Relaxed structures: C2/m CuAl(001) on I4mm BaSrTi2O6(110) [perovskite (100)]

4 cells of CuAl(001) on 3 of BaSrTi2O6(110), with [010] along [001]; the film is strained by −0.9% and −2.4% in the plane and +1.3% along its normal. The learned potential PET-MAD placed the film on the substrate, for up to three pairs of terminations. DFT then relaxed up to 6 Å on each side of the interface, with the rest of the substrate held and the rest of the film rigid, and the same atoms of each slab alone.

The interface (60 Al, 15 Ba, 60 Cu, 90 O, 15 Sr and 30 Ti atoms), relaxed in r2SCAN+rVV10:
270
Lattice="-5.6204 5.5914 0 -5.5338 -11.1829 0 0 0 50.4" pbc="T T F"
Ba -8.357 -8.367 7.636
O -5.585 -8.316 7.647
O -8.435 -5.558 7.647
O -2.843 -5.558 7.647
Ba -8.386 -2.775 7.636
Ba -2.795 -2.775 7.636
O -5.614 -2.724 7.647
O -2.872 0.034 7.647
O -5.643 2.867 7.647
Sr -5.533 -11.175 7.922
Sr -5.562 -5.583 7.922
Sr -5.591 0.008 7.922
Ti -5.547 -8.378 9.544
Ti -8.361 -5.585 9.544
Ti -2.769 -5.585 9.544
Ti -5.576 -2.787 9.544
Ti -2.798 0.006 9.544
Ti -5.605 2.805 9.544
O -4.198 -6.952 9.588
O -7.009 -6.947 9.569
O -7.008 -4.158 9.556
O -9.808 -4.141 9.572
O -4.216 -4.141 9.572
O -7.037 -1.356 9.569
O -4.227 -1.361 9.588
O -1.446 -1.356 9.569
O -7.037 1.434 9.556
O -1.445 1.434 9.556
O -4.245 1.451 9.572
O -4.256 4.23 9.588
Ba -5.554 -11.159 11.601
Sr -8.348 -8.376 11.597
O -5.612 -8.344 11.574
Ba -5.583 -5.568 11.601
O -8.402 -5.532 11.574
O -2.81 -5.532 11.574
Sr -8.376 -2.784 11.597
O -5.641 -2.753 11.574
Sr -2.785 -2.784 11.597
Ba -5.611 0.024 11.601
O -2.839 0.059 11.574
O -5.669 2.838 11.574
Ti -5.547 -8.388 13.53
O -7.013 -6.93 13.53
O -4.21 -6.937 13.536
Ti -8.357 -5.593 13.53
O -9.823 -4.134 13.53
O -7.02 -4.141 13.525
O -4.231 -4.134 13.53
Ti -5.576 -2.797 13.53
O -7.042 -1.339 13.53
O -4.239 -1.346 13.536
O -1.45 -1.339 13.53
Ti -8.386 -0.001 13.53
Ti -2.795 -0.001 13.53
O -7.049 1.45 13.525
O -4.26 1.457 13.53
O -1.458 1.45 13.525
Ti -5.605 2.795 13.53
O -4.268 4.246 13.536
O -5.597 -8.331 15.502
Sr -5.57 -5.584 15.502
O -8.415 -5.543 15.502
O -2.823 -5.543 15.502
Ba -8.397 -2.772 15.502
Ba -2.805 -2.772 15.502
O -5.626 -2.74 15.502
Sr -5.599 0.007 15.502
O -2.852 0.049 15.502
Sr -0.007 0.007 15.502
Ba -2.834 2.819 15.502
O -5.655 2.852 15.502
Ti -5.547 -8.388 17.474
O -7.013 -6.93 17.474
O -4.21 -6.937 17.469
Ti -8.357 -5.593 17.474
O -9.823 -4.134 17.474
O -7.02 -4.141 17.479
O -4.231 -4.134 17.474
Ti -5.576 -2.797 17.474
O -7.042 -1.339 17.474
O -4.239 -1.346 17.469
O -1.45 -1.339 17.474
Ti -8.386 -0.001 17.474
Ti -2.795 -0.001 17.474
O -7.049 1.45 17.479
O -4.26 1.457 17.474
O -1.458 1.45 17.479
Ti -5.605 2.795 17.474
O -4.268 4.246 17.469
O -5.605 -8.338 19.446
Ba -5.586 -5.568 19.446
O -8.408 -5.536 19.446
O -2.816 -5.536 19.446
Sr -8.38 -2.789 19.446
Sr -2.788 -2.789 19.446
O -5.633 -2.747 19.446
Ba -5.615 0.024 19.446
Ba -0.024 0.024 19.446
O -2.845 0.056 19.446
O -5.662 2.845 19.446
Sr -2.817 2.803 19.446
Ti -5.539 -8.397 21.41
O -9.803 -6.934 21.418
O -7.021 -6.919 21.426
O -4.213 -6.935 21.419
Ti -8.349 -5.601 21.41
Ti -2.776 -5.605 21.386
O -9.834 -4.126 21.425
O -7.033 -4.129 21.404
O -4.234 -4.123 21.403
Ti -5.585 -2.809 21.386
O -7.051 -1.334 21.419
O -4.249 -1.332 21.432
O -1.46 -1.336 21.401
Ti -2.785 0.006 21.381
O -7.046 1.45 21.422
O -4.263 1.467 21.417
O -1.469 1.463 21.403
Ti -5.595 2.803 21.382
Ba -8.363 -8.352 23.426
O -5.605 -8.33 23.405
O -2.848 -5.552 23.381
O -8.423 -5.538 23.405
Ba -8.406 -2.776 23.432
O -5.639 -2.764 23.38
Ba -2.818 -2.759 23.351
Sr -5.622 0.027 23.362
O -2.82 0.063 23.38
O -5.641 2.878 23.38
Sr -5.529 -11.156 23.474
Sr -5.585 -5.595 23.483
Ti -5.509 -8.442 25.324
O -7.025 -6.89 25.325
O -4.231 -6.913 25.333
Ti -8.309 -5.636 25.323
Ti -2.745 -5.497 25.265
O -9.87 -4.13 25.326
O -7.008 -4.143 25.336
O -4.213 -4.122 25.336
Ti -5.558 -2.7 25.263
O -1.45 -1.353 25.322
O -6.998 -1.302 25.326
O -4.252 -1.328 25.266
Ti -2.889 -0.01 25.254
O -7.031 1.437 25.268
O -4.287 1.415 25.314
Ti -5.697 2.784 25.255
O -1.46 1.44 25.361
O -4.291 4.264 25.357
Cu -4.072 -6.794 27.265
Cu -4.374 -4.302 27.283
Cu -6.878 -3.997 27.269
Cu -7.183 -1.504 27.277
Cu -1.3 -1.209 27.26
Cu -1.621 1.285 27.307
Cu -4.113 1.585 27.255
Cu -4.43 4.084 27.302
Cu -5.608 -8.342 28.539
Al -8.03 -7.963 28.515
Al -6.01 -5.934 28.464
Cu -8.417 -5.546 28.539
Al -10.835 -5.164 28.522
Al -8.817 -3.134 28.456
Al -5.259 -2.375 28.5
Al -3.253 -0.357 28.466
Al -8.069 0.418 28.499
Al -6.061 2.439 28.465
Cu -2.842 -2.757 28.631
Cu -5.653 0.04 28.635
Cu -4.089 -6.819 29.814
Cu -6.9 -4.023 29.815
Cu -1.309 -1.213 29.798
Cu -4.12 1.582 29.802
Cu -4.353 -4.271 29.86
Cu -7.163 -1.475 29.863
Cu -1.577 1.334 29.872
Cu -4.387 4.129 29.87
Al -5.651 -8.39 31.123
Al -8.46 -5.595 31.123
Al -2.888 -2.805 31.157
Al -5.699 -0.01 31.16
Al -5.67 -5.599 31.339
Al -8.481 -2.804 31.337
Al -2.908 -0.009 31.326
Al -5.719 2.788 31.326
Al -2.853 -5.57 31.566
Al -5.663 -2.774 31.566
Al -0.085 0.022 31.576
Al -2.894 2.818 31.576
Cu -6.959 -6.903 32.826
Cu -9.769 -4.107 32.826
Cu -4.192 -1.311 32.826
Cu -7.002 1.484 32.826
Cu -4.433 -7.159 32.919
Cu -7.244 -4.364 32.919
Cu -1.667 -1.568 32.919
Cu -4.477 1.228 32.919
Al -6.049 -8.79 34.18
Al -8.859 -5.994 34.18
Cu -2.885 -5.609 34.2
Al -5.299 -5.227 34.221
Al -3.282 -3.199 34.18
Cu -5.696 -2.813 34.2
Al -8.109 -2.431 34.221
Al -6.092 -0.403 34.18
Cu -0.118 -0.018 34.2
Al -2.532 0.365 34.221
Cu -2.929 2.778 34.2
Al -5.342 3.161 34.221
Cu -6.913 -6.856 35.482
Cu -9.723 -4.06 35.482
Cu -4.146 -1.264 35.482
Cu -6.956 1.532 35.482
Cu -4.388 -7.112 35.57
Cu -7.199 -4.317 35.57
Cu -1.622 -1.521 35.57
Cu -4.432 1.275 35.57
Al -2.907 -5.645 36.805
Al -5.717 -2.849 36.805
Al -0.14 -0.053 36.805
Al -2.95 2.743 36.805
Al -5.692 -8.432 37.04
Al -8.502 -5.636 37.04
Al -2.925 -2.84 37.04
Al -5.735 -0.045 37.04
Al -5.714 -5.63 37.28
Al -8.524 -2.834 37.28
Al -2.947 -0.038 37.28
Al -5.757 2.757 37.28
Cu -4.235 -4.16 38.504
Cu -7.045 -1.364 38.504
Cu -1.468 1.432 38.504
Cu -4.278 4.227 38.504
Cu -7.278 -7.216 38.558
Cu -10.088 -4.421 38.558
Cu -4.511 -1.625 38.558
Cu -7.321 1.171 38.558
Cu -5.746 -5.678 39.82
Cu -8.556 -2.883 39.82
Cu -2.979 -0.087 39.82
Cu -5.79 2.709 39.82
Al -5.355 -8.093 39.897
Al -3.324 -6.053 39.862
Al -8.165 -5.298 39.897
Al -6.134 -3.258 39.862
Al -2.588 -2.502 39.897
Al -0.557 -0.462 39.862
Al -5.398 0.294 39.897
Al -3.367 2.334 39.862
Cu -6.985 -9.732 41.171
Cu -7.265 -7.202 41.212
Cu -9.796 -6.936 41.171
Cu -10.075 -4.406 41.212
Cu -4.218 -4.14 41.171
Cu -4.498 -1.61 41.212
Cu -7.029 -1.345 41.171
Cu -7.308 1.185 41.212
Al -5.743 -5.665 42.395
Al -8.554 -2.869 42.395
Al -2.977 -0.074 42.395
Al -5.787 2.722 42.395
Al -5.681 -8.418 42.842
Al -3.016 -5.738 42.838
Al -8.492 -5.622 42.842
Al -5.826 -2.942 42.838
Al -2.914 -2.826 42.842
Al -0.249 -0.146 42.838
Al -5.725 -0.03 42.842
Al -3.059 2.649 42.838

The strained slab of C2/m CuAl(001) alone (60 Al and 60 Cu atoms), relaxed in r2SCAN+rVV10:
120
Lattice="-5.6204 5.5914 0 -5.5338 -11.1829 0 0 0 28.8" pbc="T T F"
Cu -4.002 -6.718 6.598
Cu -4.434 -4.342 6.624
Cu -6.812 -3.922 6.598
Cu -7.244 -1.546 6.624
Cu -1.235 -1.126 6.598
Cu -1.667 1.25 6.624
Cu -4.045 1.67 6.598
Cu -4.477 4.045 6.624
Al -6.015 -5.932 7.708
Al -8.825 -3.136 7.708
Al -3.248 -0.34 7.708
Al -6.058 2.455 7.708
Al -8.023 -7.949 7.752
Al -10.833 -5.153 7.752
Al -5.256 -2.357 7.752
Al -8.066 0.438 7.751
Cu -5.607 -8.333 7.915
Cu -8.418 -5.537 7.915
Cu -2.84 -2.741 7.915
Cu -5.651 0.055 7.915
Cu -4.088 -6.808 9.167
Cu -4.35 -4.253 9.219
Cu -6.898 -4.012 9.167
Cu -7.16 -1.458 9.219
Cu -1.321 -1.216 9.167
Cu -1.583 1.338 9.219
Cu -4.131 1.58 9.167
Cu -4.393 4.134 9.219
Al -5.667 -8.389 10.466
Al -8.477 -5.593 10.466
Al -2.9 -2.797 10.466
Al -5.71 -0.002 10.466
Al -5.695 -5.611 10.626
Al -8.505 -2.816 10.626
Al -2.928 -0.02 10.626
Al -5.738 2.776 10.626
Al -2.851 -5.555 10.883
Al -5.661 -2.759 10.883
Al -0.084 0.037 10.883
Al -2.894 2.833 10.883
Cu -6.972 -6.899 12.137
Cu -9.782 -4.103 12.137
Cu -4.205 -1.308 12.137
Cu -7.015 1.488 12.137
Cu -4.446 -7.156 12.229
Cu -7.256 -4.36 12.229
Cu -1.679 -1.564 12.229
Cu -4.489 1.231 12.229
Al -6.061 -8.787 13.491
Al -8.872 -5.991 13.491
Cu -2.898 -5.606 13.51
Al -5.312 -5.223 13.532
Al -3.295 -3.195 13.491
Cu -5.708 -2.81 13.51
Al -8.122 -2.427 13.532
Al -6.105 -0.4 13.491
Cu -0.131 -0.014 13.51
Al -2.545 0.368 13.532
Cu -2.941 2.782 13.51
Al -5.355 3.164 13.532
Cu -6.926 -6.852 14.793
Cu -9.736 -4.056 14.793
Cu -4.159 -1.261 14.793
Cu -6.969 1.535 14.793
Cu -4.401 -7.109 14.88
Cu -7.211 -4.313 14.88
Cu -1.634 -1.517 14.88
Cu -4.444 1.278 14.88
Al -2.919 -5.641 16.115
Al -5.73 -2.845 16.115
Al -0.152 -0.05 16.115
Al -2.963 2.746 16.115
Al -5.705 -8.428 16.351
Al -8.515 -5.633 16.351
Al -2.938 -2.837 16.351
Al -5.748 -0.041 16.351
Al -5.727 -5.626 16.59
Al -8.537 -2.831 16.59
Al -2.96 -0.035 16.59
Al -5.77 2.761 16.59
Cu -4.247 -4.156 17.814
Cu -7.058 -1.361 17.814
Cu -1.48 1.435 17.814
Cu -4.291 4.231 17.814
Cu -7.291 -7.213 17.869
Cu -10.101 -4.417 17.869
Cu -4.524 -1.622 17.869
Cu -7.334 1.174 17.869
Cu -5.759 -5.675 19.131
Cu -8.569 -2.879 19.131
Cu -2.992 -0.083 19.131
Cu -5.802 2.713 19.131
Al -5.368 -8.09 19.208
Al -3.337 -6.05 19.173
Al -8.178 -5.294 19.208
Al -6.147 -3.254 19.173
Al -2.601 -2.498 19.208
Al -0.57 -0.458 19.173
Al -5.411 0.297 19.208
Al -3.38 2.337 19.173
Cu -7.278 -7.198 20.522
Cu -10.088 -4.403 20.522
Cu -4.231 -4.137 20.482
Cu -4.511 -1.607 20.522
Cu -7.041 -1.341 20.482
Cu -7.321 1.189 20.522
Cu -1.464 1.455 20.482
Cu -4.275 4.25 20.482
Al -5.756 -5.662 21.705
Al -8.566 -2.866 21.705
Al -2.989 -0.07 21.705
Al -5.8 2.726 21.705
Al -3.029 -5.734 22.148
Al -5.839 -2.939 22.148
Al -0.262 -0.143 22.148
Al -3.072 2.653 22.148
Al -5.694 -8.414 22.153
Al -8.504 -5.618 22.153
Al -2.927 -2.823 22.153
Al -5.737 -0.027 22.153
